Relaxed structures: ScTiIr

Films of ScTiIr were cut with (001), (010) or (100) faces. Each has the bulk's composition, and bare surfaces. Indices refer to the conventional cell of the ordered crystal (Pnma). The in-plane lattice was held at the bulk's, and all atoms relaxed.

ScTiIr (Pnma), relaxed in PBEsol:
{"group": "Pnma", "cell": {"a": 6.463, "b": 4.276, "c": 7.69}, "sites": [["Ir", "4c", 0.234, 0.75, 0.5952], ["Sc", "4c", 0.0126, 0.25, 0.817], ["Ti", "4c", 0.1473, 0.25, 0.427]]}

The (001) surface of ScTiIr (Pnma), 7.7 Å film, relaxed in r2SCAN:
12
Lattice="6.51 0 0 0 4.3087 0 0 0 19.6598" pbc="T T F"
Sc 6.425 1.077 6.566
Ti 2.378 3.232 7.312
Ir 4.851 3.232 7.345
Ir 1.72 1.077 8.525
Ti 4.203 1.077 8.533
Sc 6.462 3.232 9.311
Sc 3.207 3.232 10.349
Ti 0.948 1.077 11.126
Ir 4.975 1.077 11.135
Ir 1.596 3.232 12.315
Ti 5.633 3.232 12.348
Sc 3.17 1.077 13.094

The (001) surface of ScTiIr (Pnma), 7.7 Å film, relaxed in PBEsol:
12
Lattice="6.4626 0 0 0 4.2763 0 0 0 19.6598" pbc="T T F"
Sc 6.378 1.069 6.594
Ti 2.349 3.207 7.326
Ir 4.817 3.207 7.365
Ir 1.703 1.069 8.542
Ti 4.18 1.069 8.539
Sc 6.423 3.207 9.327
Sc 3.192 3.207 10.333
Ti 0.949 1.069 11.121
Ir 4.935 1.069 11.118
Ir 1.586 3.207 12.295
Ti 5.58 3.207 12.333
Sc 3.146 1.069 13.066

The (010) surface of ScTiIr (Pnma), 8.6 Å film, relaxed in r2SCAN:
24
Lattice="7.7659 0 0 0 6.51 0 0 0 19.4148" pbc="T T F"
Ti 7.066 2.348 6.457
Ti 4.583 5.603 6.457
Sc 2.442 3.094 6.648
Sc 1.441 6.349 6.648
Ir 4.679 1.55 6.748
Ir 6.969 4.805 6.748
Ir 0.743 1.759 8.462
Ir 3.14 5.014 8.462
Sc 6.33 0.143 8.641
Sc 5.319 3.398 8.641
Ti 3.363 0.952 8.655
Ti 0.52 4.207 8.655
Ti 7.246 2.303 10.76
Sc 2.447 3.112 10.773
Ti 4.402 5.558 10.76
Sc 1.436 6.367 10.773
Ir 4.626 1.496 10.953
Ir 7.023 4.751 10.953
Ir 0.797 1.705 12.667
Ir 3.086 4.96 12.667
Sc 6.325 0.161 12.767
Sc 5.324 3.415 12.767
Ti 3.183 0.907 12.958
Ti 0.7 4.162 12.958

The (010) surface of ScTiIr (Pnma), 8.6 Å film, relaxed in PBEsol:
24
Lattice="7.6903 0 0 0 6.4626 0 0 0 19.4148" pbc="T T F"
Ti 7.014 2.317 6.475
Ti 4.522 5.548 6.475
Sc 2.415 3.082 6.666
Sc 1.43 6.313 6.666
Ir 4.634 1.533 6.762
Ir 6.902 4.764 6.762
Ir 0.732 1.739 8.487
Ir 3.113 4.97 8.487
Sc 6.26 0.131 8.638
Sc 5.276 3.362 8.638
Ti 3.321 0.954 8.671
Ti 0.525 4.186 8.671
Ti 7.166 2.277 10.744
Ti 4.37 5.508 10.744
Sc 2.415 3.1 10.777
Sc 1.43 6.331 10.777
Ir 4.577 1.492 10.928
Ir 6.958 4.724 10.928
Sc 6.261 0.149 12.749
Ir 0.789 1.698 12.653
Sc 5.275 3.381 12.749
Ir 3.057 4.929 12.653
Ti 3.169 0.914 12.939
Ti 0.677 4.146 12.939

The (100) surface of ScTiIr (Pnma), 9.7 Å film, relaxed in r2SCAN:
18
Lattice="4.3087 0 0 0 7.7659 0 0 0 22.5315" pbc="T T F"
Sc 1.077 6.244 6.73
Ti 1.077 3.324 7.299
Ir 3.232 4.747 7.812
Ir 1.077 0.787 8.266
Ti 3.232 7.219 8.742
Sc 3.232 2.496 9.467
Sc 1.077 5.251 9.706
Ti 1.077 0.542 10.651
Ir 3.232 6.971 11.211
Ir 1.077 3.088 11.32
Ti 3.232 4.425 11.88
Sc 3.232 1.368 12.825
Sc 1.077 6.379 13.065
Ti 1.077 3.336 13.79
Ir 3.232 4.67 14.266
Ir 1.077 0.864 14.719
Ti 3.232 7.207 15.233
Sc 3.232 2.361 15.801

The (100) surface of ScTiIr (Pnma), 9.7 Å film, relaxed in PBEsol:
18
Lattice="4.2763 0 0 0 7.6903 0 0 0 22.5315" pbc="T T F"
Sc 1.069 6.172 6.753
Ti 1.069 3.28 7.352
Ir 3.207 4.705 7.845
Ir 1.069 0.768 8.268
Ti 3.207 7.154 8.748
Sc 3.207 2.469 9.482
Sc 1.069 5.214 9.715
Ti 1.069 0.541 10.654
Ir 3.207 6.911 11.221
Ir 1.069 3.066 11.31
Ti 3.207 4.386 11.878
Sc 3.207 1.369 12.816
Sc 1.069 6.314 13.049
Ti 1.069 3.309 13.783
Ir 3.207 4.613 14.264
Ir 1.069 0.86 14.687
Ti 3.207 7.126 15.179
Sc 3.207 2.327 15.779
